Relaxed structures from a DFT study of these cases:
- Sn on Ga's site with added H near the interface of amorphous Al2O3 on amorphous InGaZnO4
- Sn on Ga's site near the interface of amorphous Al2O3 on amorphous InGaZnO4

They can include metastable forms and reference structures, such as a clean host or a free molecule. Learned potentials proposed many of the starting structures, and made any amorphous part.

A periodic cell (Al52Ga19In20O158SnZn20, charge +1), relaxed in HSE06:
270
Lattice="11 0 0 0 11 0 0 0 25.6374" pbc="T T T"
O 7.589 9.462 0.23
O 0.261 9.904 0.235
Ga 8.297 3.726 0.309
In 2.589 3.941 0.496
Zn 6.897 0.221 0.619
Zn 3.555 0.534 0.647
O 5.714 7.183 0.636
In 3.59 7.508 1.034
Ga 5.697 5.302 1.074
O 9.008 5.291 1.073
In 10.972 6.117 1.133
O 1.399 7.701 1.104
In 9.414 9.063 1.067
O 5.872 3.208 1.185
O 3.846 5.389 1.292
O 3.364 9.782 1.542
O 3.083 2.194 1.62
O 9.057 2.649 1.629
Zn 10.965 2.867 1.613
O 0.396 0.945 1.739
Zn 1.488 9.64 1.799
O 0.934 4.431 2.172
O 5.81 0.267 2.285
O 9.684 7.497 2.515
Ga 5.846 2.071 2.568
O 8.845 10.511 2.559
O 6.406 5.541 2.869
Zn 8.477 5.746 2.921
O 4.357 7.685 3.041
Ga 10.41 0.27 3.121
Ga 2.886 1.978 3.411
In 4.349 9.862 3.395
Zn 8.862 2.787 3.543
O 0.452 9.691 3.476
O 1.111 6.66 3.675
O 7.167 1.986 3.864
O 4.634 2.625 3.886
Ga 1.389 4.816 3.946
Ga 10.81 7.935 3.914
Zn 5.03 4.632 3.982
O 2.967 0.303 4.09
Zn 2.93 7.074 4.185
In 7.47 10.866 4.22
O 9.306 4.494 4.257
In 6.075 7.313 4.265
O 1.698 2.951 4.37
O 6.086 9.366 4.385
O 10.135 1.411 4.538
O 3.243 5.138 4.561
O 7.935 6.878 5.03
Zn 1.666 10.147 4.981
O 3.011 8.79 5.065
Ga 5.718 2.32 5.51
Zn 0.132 2.871 5.649
O 6.164 4.138 5.563
O 8.828 10.07 5.628
O 10.722 8.065 5.712
O 0.87 4.829 5.85
In 8.272 4.976 5.947
O 6.6 0.814 6.005
O 5.088 6.782 6.099
In 2.799 3.936 6.326
O 4.124 2.198 6.585
Zn 0.317 6.465 6.639
In 8.768 8.19 6.597
In 9.842 0.471 6.698
O 0.95 10.687 6.728
In 3.887 8.217 6.84
O 9.763 2.543 7.093
Zn 2.698 0.845 7.152
O 1.502 2.483 7.188
Zn 5.65 5.277 7.302
O 9.46 6.231 7.341
O 4.229 10.137 7.453
O 1.877 7.612 7.558
O 7.082 8.756 7.731
O 7.485 4.399 7.784
In 6.468 10.782 7.755
Ga 0.896 9.223 7.868
O 3.982 4.409 8.001
O 8.497 0.385 8.368
O 10.195 8.852 8.446
In 8.087 2.534 8.531
Ga 4.39 2.616 8.53
O 6.079 1.873 8.643
In 0.257 2.96 8.804
Zn 8.644 5.473 8.982
O 3.352 1.034 9.1
O 5.847 6.073 9.137
Ga 3.956 10.122 9.327
O 0.014 0.981 9.438
O 1.999 9.617 9.359
Zn 2.066 7.413 9.506
In 6.435 8.056 9.535
O 4.301 8.261 9.648
O 9.481 3.786 9.656
O 5.801 10.389 9.809
O 1.632 3.84 10.041
Ga 9.954 7.938 10.049
Zn 1.69 0.401 10.119
Ga 4.61 5.206 10.158
O 8.292 7.056 10.172
In 9.402 0.194 10.409
O 4.472 3.357 10.352
O 0.368 6.847 10.374
Zn 6.066 1.268 10.564
O 7.979 1.693 10.655
O 3.042 6.234 10.666
Ga 2.843 2.991 11.218
O 9.722 9.348 11.259
In 1.127 5.26 11.606
O 2.139 1.377 11.682
In 9.125 3.019 11.739
Sn 4.179 7.644 11.694
O 5.378 5.952 11.838
O 3.356 9.567 11.903
Zn 7.512 6.381 11.973
O 5.939 8.564 12.1
O 5.237 1.269 12.282
O 10.933 3.633 12.324
O 8.112 4.665 12.442
O 10.075 0.992 12.511
O 2.8 4.211 12.563
Zn 5.03 10.404 12.569
Ga 0.867 1.267 12.986
Ga 9.782 8.954 13.077
O 8.293 7.798 13.234
Zn 4.354 4.913 13.367
O 3.237 7.422 13.416
O 0.521 8.303 13.396
Ga 2.23 9.187 13.354
O 0.506 5.638 13.604
Ga 5.965 2.086 13.715
O 7.828 2.244 13.762
Ga 6.711 8.496 13.864
O 1.454 10.788 13.937
O 5.889 3.894 13.979
Al 0.037 4.02 14.118
Al 7.743 4.143 14.083
O 6.281 10.255 14.159
O 0.832 2.439 14.353
Al 0.602 7 14.619
O 9.482 9.998 14.554
In 9.3 1.105 14.79
O 9.398 3.876 14.875
O 7.436 5.651 15.051
O 3.078 9.262 15.089
O 4.116 5.737 15.281
Al 3.624 7.54 15.293
O 5.707 7.656 15.252
O 5.345 1.519 15.402
O 10.175 7.286 15.596
O 1.962 6.796 15.667
Al 1.918 10.472 15.678
O 3.052 3.426 15.8
Al 5.798 5.749 15.835
Al 6.189 10.998 15.753
O 0.668 4.294 15.999
Al 2.436 5.077 16.046
Al 9.804 9.026 16.027
Al 1.376 2.543 16.076
Al 8.618 6.538 16.071
O 7.845 0.36 16.25
O 2.232 1.037 16.313
O 8.157 8.305 16.339
Al 4.571 2.81 16.424
O 0.426 9.708 16.38
O 10.477 1.91 16.475
Al 9.758 3.598 16.686
O 5.715 4.161 16.771
O 5.506 9.788 16.824
Al 6.492 8.258 16.958
O 8.908 5.188 17.204
O 8.037 2.862 17.26
O 3.924 7.687 17.272
O 6.646 6.429 17.374
Al 7.248 4.384 17.632
O 2.693 10.186 17.668
Al 7.897 1.205 17.804
O 2.481 5.247 17.817
Al 4.15 9.33 17.847
O 4.271 1.981 17.933
O 1.511 2.623 18.044
Al 2.611 1.089 18.146
Al 0.95 9.613 18.092
Al 2.71 6.899 18.331
O 10.306 3.554 18.49
O 6.469 0.575 18.636
O 1.356 7.975 18.553
O 10.179 9.131 18.589
Al 10.874 1.83 18.66
Al 1.142 4.341 18.65
O 6.726 8.524 18.726
O 0.859 0.245 18.828
O 9.314 0.862 18.782
O 0.107 5.779 18.902
Al 9.444 5.085 19.22
Al 7.194 6.815 19.169
O 7.449 4.786 19.339
O 8.932 6.867 19.333
Al 10.683 7.472 19.288
Al 5.101 1.545 19.47
O 4.526 9.371 19.622
Al 9.466 10.342 19.667
Al 6.359 9.999 19.795
O 3.323 0.91 19.874
O 3.454 6.754 19.929
O 1.883 4.267 20.337
O 0.451 1.951 20.445
O 5.978 2.832 20.45
O 5.938 6.417 20.364
O 7.974 10.205 20.502
Al 0.96 0.228 20.722
Al 4.831 7.792 20.731
Al 6.142 4.65 20.802
O 2.049 9.782 20.845
O 5.55 0.384 20.868
O 9.763 4.728 20.941
Al 3.736 10.497 20.935
O 0.097 7.5 21.01
Al 2.948 5.501 21.058
O 10.427 10.41 21.092
O 6.18 8.82 21.443
Al 1.306 3.026 21.477
O 4.368 4.594 21.642
Al 6.593 1.687 21.809
Al 0.05 5.8 21.81
Al 1.651 8.194 21.773
O 3.602 8.256 21.996
O 1.817 6.302 22.145
Al 7.583 9.635 22.125
O 8.259 2.36 22.239
O 7.183 4.87 22.308
Al 8.869 4.216 22.392
O 0.99 0.496 22.53
O 2.69 2.475 22.505
O 0.437 3.996 22.631
O 3.853 10.946 22.743
Al 4.143 3.385 22.919
Al 10.598 10.258 22.873
O 6.981 0.121 22.989
O 9.046 9.085 22.977
O 5.608 2.416 23.119
O 9.781 5.95 23.084
Al 2.459 0.868 23.303
O 0.756 8.877 23.272
O 5.035 6.462 23.602
Al 4.149 7.926 23.619
Al 6.578 5.766 23.72
Al 5.343 10.842 23.705
Al 9.279 7.474 23.754
Al 8.701 1.733 23.852
O 9.984 0.531 24.175
O 9.312 3.545 24.194
O 7.585 7.168 24.188
O 5.369 9.14 24.235
Al 0.1 3.919 24.323
O 4.066 3.481 24.686
O 2.828 8.053 24.744
O 2.133 0.529 24.957
Al 5.718 2.652 25.016
Al 1.04 8.396 25
O 6.691 4.61 25.107
O 5.193 0.818 25.192
O 7.504 1.958 25.164
O 1.014 5.111 25.213
O 10.269 7.661 25.22
Al 6.562 8.223 25.184
O 0.554 2.555 25.333
Al 0.428 0.732 25.496

A periodic cell (Al52Ga19In20O158SnZn20, net moment 1 μB), relaxed in HSE06:
270
Lattice="11 0 0 0 11 0 0 0 25.6374" pbc="T T T"
O 7.583 9.466 0.202
O 0.27 9.909 0.211
Ga 8.302 3.754 0.304
In 2.581 3.944 0.485
Zn 6.934 0.235 0.642
O 5.706 7.183 0.626
Zn 3.555 0.546 0.657
In 3.578 7.509 1.031
In 9.412 9.07 1.035
Ga 5.686 5.299 1.067
O 8.989 5.319 1.083
O 1.392 7.709 1.099
O 5.849 3.215 1.169
In 10.963 6.128 1.153
O 3.834 5.393 1.266
O 3.355 9.796 1.541
O 3.069 2.205 1.623
O 9.075 2.669 1.601
Zn 10.982 2.876 1.608
O 0.399 0.951 1.714
Zn 1.477 9.647 1.799
O 0.936 4.447 2.169
O 5.827 0.282 2.303
O 9.667 7.53 2.503
O 8.815 10.565 2.456
Ga 5.827 2.099 2.567
O 6.378 5.53 2.854
Zn 8.456 5.789 2.944
O 4.299 7.678 3.033
Ga 10.38 0.278 3.073
Ga 2.851 1.998 3.417
In 4.295 9.855 3.418
Zn 8.859 2.827 3.512
O 0.424 9.712 3.466
O 1.065 6.677 3.672
O 7.168 2.035 3.832
O 4.604 2.64 3.88
Ga 10.774 7.964 3.921
Zn 5 4.644 3.986
Ga 1.362 4.834 3.956
O 2.927 0.318 4.084
In 7.389 10.883 4.11
Zn 2.885 7.084 4.201
O 9.329 4.514 4.253
In 6.022 7.295 4.251
O 6.053 9.342 4.345
O 1.658 2.974 4.369
O 10.132 1.439 4.476
O 3.216 5.153 4.569
O 7.909 6.848 4.963
Zn 1.632 10.17 4.999
O 2.974 8.805 5.068
Ga 5.666 2.347 5.511
O 8.781 10.059 5.463
O 6.142 4.153 5.559
Zn 0.121 2.942 5.665
O 10.667 8.101 5.721
O 6.48 0.783 5.902
O 0.864 4.881 5.87
In 8.271 4.964 5.945
O 5.053 6.8 6.101
In 2.784 3.994 6.377
In 9.793 0.514 6.482
In 8.674 8.202 6.495
O 4.097 2.243 6.611
Zn 0.277 6.509 6.672
O 0.89 10.723 6.727
In 3.829 8.223 6.863
O 9.733 2.574 7.037
Zn 2.66 0.885 7.179
O 1.481 2.525 7.202
Zn 5.649 5.309 7.305
O 9.411 6.294 7.345
O 4.169 10.168 7.444
O 1.79 7.666 7.584
O 7.056 8.774 7.694
In 6.374 10.786 7.67
O 7.47 4.408 7.779
Ga 0.842 9.297 7.921
O 3.992 4.44 8.044
O 8.437 0.398 8.13
In 8.089 2.535 8.506
O 6.084 1.866 8.639
Ga 4.397 2.628 8.563
O 10.147 9.025 8.623
In 0.235 2.96 8.826
Zn 8.628 5.471 8.987
O 3.335 1.059 9.127
O 5.853 6.101 9.141
Ga 3.932 10.147 9.33
O 1.98 9.655 9.389
O 10.992 1.013 9.528
Zn 2.069 7.45 9.523
In 6.436 8.084 9.529
O 4.27 8.28 9.636
O 9.451 3.765 9.655
O 5.804 10.377 9.765
O 1.649 3.818 10.044
In 9.347 10.911 9.974
Ga 4.605 5.216 10.139
Ga 9.953 7.905 10.13
Zn 1.667 0.416 10.188
O 8.29 7.04 10.194
O 4.492 3.367 10.369
O 0.381 6.833 10.385
Zn 6.154 1.205 10.56
O 8.094 1.503 10.586
O 3.047 6.243 10.665
Ga 2.864 2.982 11.227
O 9.731 9.356 11.302
In 1.14 5.242 11.602
O 2.153 1.382 11.739
Sn 4.186 7.65 11.691
In 9.16 2.84 11.759
O 5.391 5.96 11.838
O 3.353 9.57 11.924
Zn 7.532 6.295 11.965
O 5.934 8.588 12.092
O 5.271 1.267 12.261
O 10.923 3.642 12.308
O 8.121 4.556 12.405
O 2.821 4.22 12.555
Zn 5.034 10.408 12.578
O 10.101 1.073 12.814
Ga 0.917 1.291 13.084
Ga 9.777 8.954 13.107
O 8.3 7.757 13.232
Zn 4.363 4.934 13.354
O 3.262 7.417 13.427
O 0.535 8.305 13.42
Ga 2.244 9.185 13.38
O 0.549 5.626 13.624
Ga 5.942 2.098 13.716
O 7.791 2.227 13.797
Ga 6.72 8.478 13.839
O 5.881 3.908 13.996
O 1.494 10.789 13.989
Al 0.053 4.011 14.089
Al 7.766 4.101 14.068
O 6.291 10.236 14.16
O 1.003 2.547 14.366
Al 0.628 6.993 14.63
O 9.469 9.944 14.604
In 9.302 1.078 14.809
O 9.434 3.851 14.869
O 7.469 5.615 15.048
O 3.109 9.251 15.113
O 5.734 7.634 15.248
O 4.13 5.729 15.298
Al 3.652 7.529 15.299
O 5.333 1.501 15.401
O 10.203 7.257 15.614
O 1.984 6.796 15.688
Al 1.954 10.46 15.716
Al 6.199 10.986 15.744
Al 5.823 5.708 15.816
O 3.077 3.436 15.858
Al 1.412 2.555 16.105
O 0.671 4.301 16.095
Al 2.454 5.081 16.074
Al 8.642 6.513 16.066
Al 9.83 8.99 16.06
O 7.846 0.351 16.261
O 2.256 1.035 16.34
Al 4.59 2.793 16.442
O 8.184 8.265 16.373
O 0.455 9.685 16.399
O 10.525 1.903 16.477
Al 9.815 3.6 16.68
O 5.742 4.132 16.775
O 5.53 9.775 16.823
Al 6.505 8.232 16.949
O 8.93 5.173 17.21
O 8.07 2.847 17.262
O 3.951 7.681 17.287
O 6.652 6.401 17.372
Al 7.276 4.365 17.626
O 2.715 10.175 17.683
Al 7.91 1.196 17.808
O 2.51 5.251 17.845
Al 4.178 9.323 17.85
O 4.293 1.963 17.952
O 1.537 2.613 18.075
Al 0.971 9.601 18.109
Al 2.63 1.083 18.165
Al 2.734 6.902 18.342
O 10.321 3.541 18.504
O 6.487 0.562 18.649
Al 1.148 4.34 18.633
O 1.371 7.966 18.574
O 10.19 9.117 18.591
Al 10.891 1.821 18.655
O 6.729 8.505 18.724
O 0.874 0.234 18.838
O 9.331 0.848 18.78
O 0.112 5.774 18.899
Al 9.455 5.071 19.219
Al 7.202 6.796 19.159
O 7.461 4.766 19.338
O 8.938 6.854 19.341
Al 10.688 7.459 19.291
Al 5.118 1.527 19.483
O 4.541 9.364 19.628
Al 9.478 10.332 19.668
Al 6.373 9.983 19.794
O 3.337 0.896 19.892
O 3.47 6.754 19.943
O 1.879 4.272 20.337
O 5.95 6.403 20.361
O 0.455 1.94 20.454
O 5.99 2.817 20.457
O 7.987 10.192 20.504
Al 0.969 0.223 20.728
Al 4.849 7.781 20.736
Al 6.153 4.638 20.795
O 2.053 9.773 20.844
O 5.566 0.367 20.878
O 9.772 4.719 20.943
Al 3.746 10.475 20.947
O 0.102 7.49 21.012
Al 2.955 5.494 21.057
O 10.436 10.403 21.095
O 6.198 8.803 21.445
Al 1.309 3.027 21.471
O 4.375 4.582 21.634
Al 6.601 1.674 21.817
Al 0.061 5.792 21.81
Al 1.657 8.189 21.771
O 3.615 8.273 21.992
O 1.831 6.304 22.146
Al 7.59 9.631 22.129
O 8.264 2.355 22.242
O 7.186 4.864 22.304
Al 8.872 4.214 22.39
O 1 0.483 22.535
O 2.694 2.47 22.494
O 0.452 4.003 22.631
O 3.863 10.947 22.749
Al 4.148 3.375 22.912
Al 10.605 10.254 22.875
O 6.988 0.115 22.995
O 9.055 9.084 22.979
O 5.611 2.405 23.12
O 9.784 5.947 23.079
Al 2.469 0.87 23.302
O 0.761 8.87 23.266
O 5.034 6.462 23.578
Al 4.149 7.926 23.615
Al 6.576 5.765 23.71
Al 9.28 7.47 23.749
Al 5.35 10.843 23.719
Al 8.707 1.739 23.859
O 9.99 0.537 24.171
O 9.316 3.552 24.189
O 7.583 7.168 24.176
O 5.365 9.137 24.231
Al 0.102 3.934 24.32
O 4.063 3.478 24.675
O 2.826 8.048 24.737
O 2.145 0.541 24.955
Al 5.718 2.648 25.015
Al 1.04 8.393 24.996
O 6.692 4.613 25.097
O 5.2 0.816 25.205
O 7.507 1.964 25.163
O 1.001 5.129 25.215
O 10.269 7.661 25.21
Al 6.558 8.221 25.178
O 0.568 2.566 25.319
Al 0.438 0.74 25.484

A periodic cell (Al52Ga19HIn20O158SnZn20), relaxed in r2SCAN:
271
Lattice="11 0 0 0 11 0 0 0 25.6374" pbc="T T T"
Ga 8.316 3.735 0.327
O 7.604 9.476 0.268
O 0.297 9.91 0.266
In 2.593 3.939 0.508
Zn 6.924 0.245 0.617
Zn 3.583 0.509 0.643
O 5.745 7.188 0.765
Ga 5.721 5.294 1.11
O 8.993 5.303 1.13
In 3.59 7.482 1.107
In 9.437 9.069 1.101
O 5.884 3.211 1.203
In 10.965 6.118 1.163
O 1.393 7.7 1.177
O 3.863 5.36 1.363
O 3.126 2.175 1.614
O 9.099 2.628 1.617
Zn 0.001 2.869 1.644
O 3.4 9.778 1.57
O 0.457 0.955 1.77
Zn 1.524 9.637 1.833
O 0.957 4.444 2.192
O 5.876 0.258 2.322
Ga 5.873 2.075 2.583
O 9.711 7.51 2.585
O 8.893 10.54 2.561
O 6.424 5.513 2.914
Zn 8.491 5.785 2.985
Ga 10.462 0.272 3.147
O 4.318 7.669 3.133
Ga 2.912 1.966 3.4
In 4.398 9.843 3.429
Zn 8.903 2.802 3.522
O 0.504 9.696 3.522
O 1.145 6.663 3.784
O 7.204 2.028 3.871
O 4.651 2.625 3.903
Zn 5.021 4.631 3.981
Ga 1.405 4.806 3.972
Ga 10.853 7.953 3.978
O 3.028 0.299 4.1
In 7.499 10.878 4.199
O 9.378 4.488 4.258
In 6.075 7.281 4.312
O 1.712 2.925 4.354
Zn 2.949 7.087 4.38
O 6.142 9.341 4.412
O 10.142 1.411 4.553
O 3.254 5.124 4.616
O 7.975 6.832 5.019
Zn 1.748 10.176 5.004
O 3.063 8.805 5.23
Ga 5.742 2.324 5.521
Zn 0.163 2.816 5.643
O 6.173 4.148 5.576
O 8.867 10.029 5.585
O 10.786 8.072 5.806
O 0.864 4.751 5.872
O 6.644 0.821 5.995
In 8.308 4.911 5.953
O 5.087 6.767 6.151
In 2.817 3.905 6.359
O 4.154 2.2 6.613
In 8.77 8.162 6.596
In 9.859 0.44 6.694
Zn 0.317 6.373 6.662
O 0.933 10.664 6.7
In 3.944 8.205 7.044
O 9.777 2.536 7.094
Zn 2.735 0.752 7.227
O 1.541 2.405 7.183
Zn 5.69 5.262 7.301
O 9.464 6.185 7.351
O 1.852 7.439 7.524
O 4.26 10.215 7.509
O 7.057 8.718 7.674
Ga 0.844 9.072 7.67
In 6.428 10.756 7.734
O 7.496 4.35 7.797
O 4.003 4.412 8.073
O 8.477 0.341 8.332
O 10.17 8.816 8.44
In 8.094 2.49 8.526
O 6.071 1.83 8.639
Ga 4.382 2.566 8.555
In 0.275 2.898 8.786
Zn 8.648 5.418 8.998
O 2.014 9.505 9.135
O 3.334 1.025 9.175
O 5.916 6.022 9.153
O 0.006 0.917 9.391
O 4.353 8.179 9.411
Zn 1.978 7.424 9.48
In 6.503 8.042 9.524
Ga 3.965 10.104 9.452
O 9.515 3.757 9.685
O 5.875 10.329 9.843
O 1.633 3.854 10.005
Ga 4.548 5.181 10.021
Ga 9.922 7.914 10.049
Zn 1.596 0.163 10.153
O 8.294 6.977 10.174
In 9.372 0.14 10.356
O 4.487 3.341 10.375
O 0.333 6.828 10.4
Zn 6.061 1.255 10.541
O 7.959 1.679 10.62
O 3.013 6.242 10.62
Ga 2.838 2.952 11.162
O 9.452 9.285 11.232
H 1.001 9.773 11.333
O 3.554 9.668 11.467
O 2.11 1.359 11.6
In 1.072 5.204 11.586
Sn 4.196 7.642 11.578
In 9.123 2.964 11.736
O 5.327 5.927 11.823
Zn 7.472 6.345 11.963
O 5.974 8.502 12.052
O 5.215 1.266 12.247
O 10.04 0.899 12.411
O 0.006 3.443 12.365
O 8.183 4.667 12.447
Zn 5.151 10.375 12.417
O 2.743 4.158 12.557
Ga 1.861 9.316 12.623
Ga 0.802 1.333 12.849
Ga 9.657 8.97 13.057
O 3.099 7.841 13.248
Zn 4.375 4.801 13.25
O 8.265 7.728 13.274
O 0.367 8.293 13.346
O 0.327 5.6 13.538
Ga 5.995 2.052 13.666
O 7.862 2.219 13.711
O 1.57 10.769 13.731
O 5.911 3.86 13.915
Ga 6.699 8.47 13.855
Al 7.747 4.134 14.073
O 6.343 10.265 14.07
Al 0.013 3.957 14.152
O 0.595 2.214 14.436
Al 0.495 6.991 14.537
O 9.495 10.015 14.565
In 9.398 1.14 14.787
O 9.371 3.813 14.916
O 7.407 5.647 15.027
O 4.08 5.749 15.074
Al 3.53 7.552 15.069
O 5.641 7.66 15.178
O 5.39 1.518 15.374
O 3.183 9.331 15.407
Al 1.828 10.487 15.436
O 1.934 6.779 15.473
O 10.158 7.291 15.636
Al 6.293 0.018 15.672
O 3.052 3.385 15.749
Al 5.741 5.797 15.77
O 0.723 4.263 15.881
Al 2.438 5.073 15.964
Al 1.372 2.495 16.112
Al 8.573 6.562 16.063
Al 9.798 9.042 16.068
O 7.915 0.402 16.235
O 2.203 0.942 16.306
O 8.104 8.332 16.288
O 0.463 9.732 16.332
Al 4.579 2.799 16.398
O 10.46 1.919 16.619
Al 9.67 3.578 16.744
O 5.658 4.213 16.722
O 5.577 9.831 16.735
Al 6.452 8.272 16.985
Al 3.921 9.377 17.025
O 8.889 5.204 17.186
O 3.982 7.634 17.186
O 7.969 2.902 17.285
O 6.639 6.444 17.339
Al 7.188 4.459 17.622
O 2.48 5.303 17.741
Al 7.901 1.233 17.803
O 4.269 1.998 17.921
O 1.536 2.639 18.028
O 2.792 10.215 17.952
Al 1.016 9.655 18.069
Al 2.634 1.066 18.19
Al 2.793 6.949 18.335
O 10.293 3.576 18.506
O 1.368 7.978 18.457
O 10.183 9.162 18.521
O 6.451 0.616 18.584
Al 1.187 4.367 18.649
Al 10.851 1.837 18.652
O 6.767 8.563 18.708
O 0.844 0.271 18.829
O 9.269 0.865 18.841
O 0.123 5.785 18.893
Al 9.445 5.114 19.216
Al 7.207 6.868 19.184
Al 10.721 7.492 19.236
O 7.446 4.846 19.33
O 8.956 6.905 19.296
Al 5.102 1.609 19.487
Al 6.32 10.091 19.661
Al 9.414 10.303 19.675
O 3.347 0.993 19.935
O 4.66 9.373 19.882
O 3.446 6.777 19.952
O 1.918 4.266 20.328
O 0.444 1.966 20.446
O 5.979 2.912 20.444
O 5.941 6.469 20.364
O 7.905 10.072 20.498
Al 0.933 0.233 20.728
Al 6.143 4.715 20.819
O 5.648 0.472 20.867
O 9.745 4.775 20.942
Al 4.87 7.855 20.858
O 2.046 9.796 20.86
Al 3.739 10.514 20.911
O 0.116 7.539 20.971
Al 2.941 5.534 21.077
O 10.39 10.419 21.098
Al 1.313 3.036 21.478
O 4.372 4.654 21.682
Al 6.602 1.737 21.817
Al 0.021 5.845 21.801
Al 1.668 8.199 21.795
O 6.188 8.622 21.876
O 3.547 8.173 22.092
O 1.768 6.277 22.161
Al 7.567 9.601 22.174
O 8.276 2.383 22.251
O 7.194 4.91 22.327
Al 8.884 4.234 22.411
O 0.993 0.497 22.536
O 2.697 2.494 22.523
O 0.395 3.974 22.627
O 3.889 10.945 22.731
Al 4.147 3.422 22.939
Al 10.598 10.252 22.888
O 7.013 0.133 23.036
O 9.068 9.096 23.02
O 5.633 2.478 23.129
O 9.775 5.979 23.096
Al 2.483 0.863 23.292
O 0.765 8.876 23.297
Al 4.159 7.914 23.696
Al 5.364 10.8 23.728
Al 6.592 5.784 23.76
O 5.022 6.433 23.773
Al 9.269 7.488 23.801
Al 8.696 1.714 23.862
O 10.004 0.537 24.204
O 9.321 3.553 24.227
Al 0.113 3.914 24.332
O 7.597 7.165 24.289
O 5.305 9.154 24.41
O 4.072 3.494 24.709
O 2.817 8.021 24.812
O 2.161 0.52 24.953
Al 5.73 2.668 25.024
Al 1.05 8.39 25.032
O 6.713 4.602 25.13
O 5.208 0.834 25.195
O 7.515 1.96 25.186
O 1.01 5.129 25.221
O 10.281 7.661 25.259
Al 6.553 8.224 25.269
O 0.598 2.563 25.358
Al 0.461 0.734 25.512
